Relaxed structures: Cmcm ZrSi2(001) on P63/mmc BaAgP(0001)

5 cells of ZrSi2(001) on 8 of BaAgP(0001), with [5-10] along [1-540]; the film is strained by +4.9% and −2.6% in the plane and −0.2% along its normal. The learned potential PET-MAD placed the film on the substrate, for up to three pairs of terminations. DFT then relaxed up to 6 Å on each side of the interface, with the rest of the substrate held and the rest of the film rigid, and the same atoms of each slab alone.

The interface (40 Ag, 40 Ba, 40 P, 70 Si and 35 Zr atoms), relaxed in r2SCAN+rVV10:
225
Lattice="8.9675 7.7661 0 -8.9675 7.7661 0 0 0 50.4" pbc="T T F"
Ba -0.002 0.079 7.669
Ba -4.486 7.845 7.669
Ba -0.002 7.845 7.669
Ba 4.481 7.845 7.669
Ag -4.486 5.013 9.312
Ag -0.002 5.013 9.312
Ag 4.481 5.013 9.312
Ag -0.002 12.779 9.312
P -6.726 6.474 9.363
P -2.243 6.474 9.363
P 2.241 6.474 9.363
P 6.725 6.474 9.363
Ag -6.725 9.187 9.57
Ag -2.241 9.187 9.57
Ag 2.243 9.187 9.57
Ag 6.726 9.187 9.57
P -0.001 2.541 9.711
P -4.484 10.307 9.711
P -0.001 10.307 9.711
P 4.483 10.307 9.711
Ba -2.244 3.928 11.704
Ba 2.24 3.928 11.704
Ba -4.487 7.725 11.731
Ba -0.003 7.725 11.731
Ba 4.481 7.725 11.731
Ba -2.244 11.694 11.704
Ba 2.24 11.694 11.704
Ba -0.003 15.491 11.731
Ag 0 2.589 13.937
P -4.484 5.177 13.937
P 0 5.177 13.937
P 4.484 5.177 13.937
Ag -6.726 6.472 13.937
Ag -2.242 6.472 13.937
Ag 2.242 6.472 13.937
Ag 6.726 6.472 13.937
P -6.726 9.06 13.937
P -2.242 9.06 13.937
P 2.242 9.06 13.937
P 6.726 9.06 13.937
Ag -4.484 10.355 13.937
Ag 0 10.355 13.937
Ag 4.484 10.355 13.937
P 0 12.943 13.937
Ba 0 0 16.153
Ba -2.242 3.883 16.153
Ba 2.242 3.883 16.153
Ba -4.484 7.766 16.153
Ba 0 7.766 16.153
Ba 4.484 7.766 16.153
Ba -2.242 11.649 16.153
Ba 2.242 11.649 16.153
P 0 2.589 18.369
Ag -4.484 5.177 18.369
Ag 0 5.177 18.369
Ag 4.484 5.177 18.369
P -6.726 6.472 18.369
P -2.242 6.472 18.369
P 2.242 6.472 18.369
P 6.726 6.472 18.369
Ag -6.726 9.06 18.369
Ag -2.242 9.06 18.369
Ag 2.242 9.06 18.369
Ag 6.726 9.06 18.369
P -4.484 10.355 18.369
P 0 10.355 18.369
P 4.484 10.355 18.369
Ag 0 12.943 18.369
Ba 0 0 20.585
Ba -2.242 3.883 20.585
Ba 2.242 3.883 20.585
Ba -4.484 7.766 20.585
Ba 0 7.766 20.585
Ba 4.484 7.766 20.585
Ba -2.242 11.649 20.585
Ba 2.242 11.649 20.585
Ag 0 2.589 22.801
P -4.484 5.177 22.801
P 0 5.177 22.801
P 4.484 5.177 22.801
Ag -6.726 6.472 22.801
Ag -2.242 6.472 22.801
Ag 2.242 6.472 22.801
Ag 6.726 6.472 22.801
P -6.726 9.06 22.801
P -2.242 9.06 22.801
P 2.242 9.06 22.801
P 6.726 9.06 22.801
Ag -4.484 10.355 22.801
Ag 0 10.355 22.801
Ag 4.484 10.355 22.801
P 0 12.943 22.801
Ba -2.246 3.855 25.042
Ba 2.245 3.855 25.042
Ba -2.243 11.611 25.049
Ba 2.241 11.611 25.048
Ba 0.001 0.036 25.065
Ba -4.467 7.803 25.093
Ba -0.001 7.805 25.108
Ba 4.467 7.803 25.09
P -6.724 6.437 27.101
P -2.245 6.428 27.128
P 2.243 6.429 27.129
P 6.722 6.438 27.099
P 0.001 2.594 27.15
P -4.465 10.367 27.202
P -0.001 10.37 27.217
P 4.464 10.367 27.198
Ag 0 13.042 27.217
Ag -4.478 5.261 27.256
Ag -0.001 5.266 27.263
Ag 4.476 5.261 27.254
Ag -6.721 8.933 27.371
Ag 6.724 8.932 27.366
Ag -2.238 8.949 27.458
Ag 2.24 8.948 27.454
Ba -2.23 3.778 29.248
Ba 2.228 3.788 29.248
Ba -2.216 11.736 29.281
Ba 2.214 11.728 29.278
Si -0.026 1.97 31.503
Si 5.293 9.689 31.546
Si -1.796 9.627 31.594
Si 1.735 9.629 31.593
Si -5.351 9.684 31.55
Zr -7.189 7.596 31.743
Zr 7.132 7.598 31.742
Si -0.026 13.215 31.735
Si -5.358 5.458 31.827
Si 5.3 5.457 31.818
Zr -0.03 7.546 31.787
Zr -3.595 7.562 31.767
Zr 3.536 7.564 31.766
Si -1.802 5.463 31.913
Si 1.742 5.463 31.911
Zr -1.831 3.089 33.427
Zr 1.773 3.09 33.426
Zr -3.604 10.858 33.412
Zr -0.03 10.857 33.398
Zr 3.545 10.858 33.413
Si -1.812 13.119 33.436
Si 1.753 13.119 33.44
Si -0.029 0.734 33.491
Si -3.623 5.341 33.518
Si -0.029 5.331 33.548
Si 3.567 5.342 33.514
Si -5.4 8.462 33.525
Si 5.342 8.466 33.522
Si -1.819 8.428 33.562
Si 1.761 8.429 33.561
Si -0.029 2.218 35.323
Si -5.423 5.327 35.342
Si 5.365 5.327 35.34
Zr -7.208 7.562 35.332
Zr 7.15 7.562 35.331
Si -5.405 9.987 35.324
Si -1.82 9.994 35.325
Si 1.76 9.994 35.325
Si 5.345 9.987 35.324
Si -0.03 13.093 35.325
Si -1.829 5.323 35.362
Si 1.772 5.323 35.362
Zr -3.622 7.556 35.36
Zr -0.028 7.552 35.371
Zr 3.565 7.556 35.359
Si -0.028 0.696 37.175
Zr -1.824 3.142 37.178
Zr 1.763 3.142 37.178
Si -3.615 5.362 37.175
Si -0.028 5.362 37.175
Si 3.559 5.362 37.175
Si -5.408 8.462 37.175
Si -1.821 8.462 37.175
Si 1.765 8.462 37.175
Si 5.352 8.462 37.175
Zr -3.618 10.908 37.178
Zr -0.031 10.908 37.178
Zr 3.556 10.908 37.178
Si -1.821 13.128 37.175
Si 1.766 13.128 37.175
Si -0.031 2.293 39.008
Si -5.41 5.326 38.966
Si -1.823 5.326 38.966
Si 1.764 5.326 38.966
Si 5.351 5.326 38.966
Zr -7.203 7.544 38.983
Zr -3.616 7.544 38.983
Zr -0.029 7.544 38.983
Zr 3.558 7.544 38.983
Zr 7.145 7.544 38.983
Si -5.412 10.059 39.008
Si -1.825 10.059 39.008
Si 1.762 10.059 39.008
Si 5.349 10.059 39.008
Si -0.03 13.092 38.966
Si -0.028 0.765 40.795
Si -3.613 5.348 40.847
Si -0.026 5.348 40.847
Si 3.561 5.348 40.847
Si -5.409 8.531 40.795
Si -1.822 8.531 40.795
Si 1.765 8.531 40.795
Si 5.352 8.531 40.795
Si -1.819 13.114 40.847
Si 1.768 13.114 40.847
Zr -1.823 3.111 40.928
Zr 1.764 3.111 40.928
Zr -3.617 10.877 40.928
Zr -0.03 10.877 40.928
Zr 3.557 10.877 40.928
Si -5.406 5.436 42.51
Si -1.819 5.436 42.51
Si 1.768 5.436 42.51
Si 5.355 5.436 42.51
Zr -7.202 7.561 42.521
Zr -3.615 7.561 42.521
Zr -0.028 7.561 42.521
Zr 3.559 7.561 42.521
Zr 7.146 7.561 42.521
Si -0.026 13.202 42.51
Si -0.032 1.928 42.831
Si -5.412 9.695 42.831
Si -1.825 9.695 42.831
Si 1.762 9.695 42.831
Si 5.349 9.695 42.831

The strained slab of Cmcm ZrSi2(001) alone (70 Si and 35 Zr atoms), relaxed in r2SCAN+rVV10:
105
Lattice="8.9675 7.7661 0 -8.9675 7.7661 0 0 0 25.6" pbc="T T F"
Si -0.03 1.923 7.153
Si -5.41 9.689 7.153
Si -1.823 9.689 7.153
Si 1.764 9.689 7.153
Si 5.351 9.689 7.153
Si -5.41 5.412 7.411
Si -1.823 5.412 7.411
Si 1.764 5.412 7.411
Si 5.351 5.412 7.411
Zr -7.204 7.57 7.411
Zr -3.617 7.57 7.411
Zr -0.03 7.57 7.411
Zr 3.557 7.57 7.411
Zr 7.144 7.57 7.411
Si -0.03 13.178 7.411
Zr -1.823 3.08 9.04
Zr 1.764 3.08 9.04
Zr -3.617 10.846 9.04
Zr -0.03 10.846 9.04
Zr 3.557 10.846 9.04
Si -3.617 5.332 9.091
Si -0.03 5.332 9.091
Si 3.557 5.332 9.091
Si -1.823 13.098 9.091
Si 1.764 13.098 9.091
Si -0.03 0.703 9.153
Si -5.41 8.469 9.153
Si -1.823 8.469 9.153
Si 1.764 8.469 9.153
Si 5.351 8.469 9.153
Si -0.031 2.215 10.952
Si -5.41 5.32 10.954
Si -1.823 5.32 10.954
Si 1.764 5.32 10.954
Si 5.351 5.32 10.954
Zr -7.203 7.55 10.975
Zr -3.616 7.551 10.975
Zr -0.03 7.55 10.975
Zr 3.558 7.55 10.975
Zr 7.144 7.55 10.975
Si -5.411 9.981 10.952
Si -1.824 9.981 10.952
Si 1.763 9.981 10.952
Si 5.35 9.981 10.952
Si -0.03 13.086 10.954
Si -0.029 0.689 12.8
Zr -1.825 3.135 12.803
Zr 1.762 3.135 12.803
Si -3.615 5.355 12.8
Si -0.028 5.355 12.8
Si 3.559 5.355 12.8
Si -5.409 8.455 12.8
Si -1.822 8.455 12.8
Si 1.765 8.455 12.8
Si 5.352 8.455 12.8
Zr -3.618 10.901 12.803
Zr -0.031 10.901 12.803
Zr 3.556 10.901 12.803
Si -1.822 13.121 12.8
Si 1.765 13.121 12.8
Si -0.032 2.286 14.633
Si -5.411 5.32 14.592
Si -1.824 5.32 14.592
Si 1.763 5.32 14.592
Si 5.35 5.32 14.592
Zr -7.203 7.537 14.608
Zr -3.616 7.537 14.608
Zr -0.029 7.537 14.608
Zr 3.558 7.537 14.608
Zr 7.145 7.537 14.608
Si -5.412 10.052 14.633
Si -1.825 10.052 14.633
Si 1.762 10.052 14.633
Si 5.348 10.052 14.633
Si -0.031 13.086 14.592
Si -0.029 0.758 16.42
Si -5.409 8.524 16.42
Si -1.822 8.524 16.42
Si 1.765 8.524 16.42
Si 5.352 8.524 16.42
Si -3.614 5.341 16.472
Si -0.027 5.341 16.472
Si 3.56 5.341 16.472
Si -1.82 13.107 16.472
Si 1.767 13.107 16.472
Zr -1.824 3.104 16.553
Zr 1.763 3.104 16.553
Zr -3.618 10.87 16.553
Zr -0.03 10.87 16.553
Zr 3.556 10.87 16.553
Si -5.407 5.429 18.136
Si -1.82 5.429 18.136
Si 1.767 5.429 18.136
Si 5.354 5.429 18.136
Zr -7.202 7.554 18.147
Zr -3.615 7.554 18.147
Zr -0.029 7.554 18.147
Zr 3.558 7.554 18.147
Zr 7.145 7.554 18.147
Si -0.027 13.195 18.136
Si -0.033 1.922 18.456
Si -5.413 9.688 18.456
Si -1.826 9.688 18.456
Si 1.761 9.688 18.456
Si 5.348 9.688 18.456
